Relaxed surfaces of HfCu2As2 (P-3m1)

Miller indices refer to the conventional cell with roughly a = 3.9 Å, c = 6.4 Å. A slab's termination, or an adsorbate's site, needn't be the most stable one. Unless it was free, the lattice is the bulk crystal's, which may come from another functional.

A (01-11) slab with NH3 added as an adsorbate (As12Cu12H3Hf6N), relaxed in RPBE with the first 16 atoms held:
34
Lattice="1.9972 7.3035 0 -7.9889 0 0 0 0 22.9275" pbc="T T F"
As -3.994 5.616 6.582
As 0 5.616 6.582
Cu -5.992 4.37 7.065
Cu -1.997 4.37 7.065
As -5.992 1.906 7.311
As -1.997 1.906 7.311
Hf -3.994 0.007 7.445
Hf 0 0.007 7.445
Cu -3.994 3.073 8.055
Cu 0 3.073 8.055
Cu -3.994 5.749 9.079
Cu 0 5.749 9.079
As -5.992 6.963 10.025
As -1.997 6.963 10.025
Hf -5.992 1.638 10.214
Hf -1.997 1.638 10.214
As -4.004 3.632 10.414
As 0.007 3.595 10.419
Cu -6.041 4.842 11.395
Cu -1.957 4.799 11.353
Cu -3.995 0.136 12.366
Cu -0.008 0.238 12.363
Hf -3.995 3.26 12.977
As -2.035 1.34 13.096
As -5.963 1.354 13.08
Hf -0.011 3.257 13.112
Cu -4.022 6.205 13.313
Cu 0.02 6.177 13.346
As -2.024 4.996 13.845
As -5.97 4.966 13.891
N -0.011 2.741 15.492
H -7.169 2.192 15.731
H -0.834 2.186 15.737
H -0.01 3.585 16.069
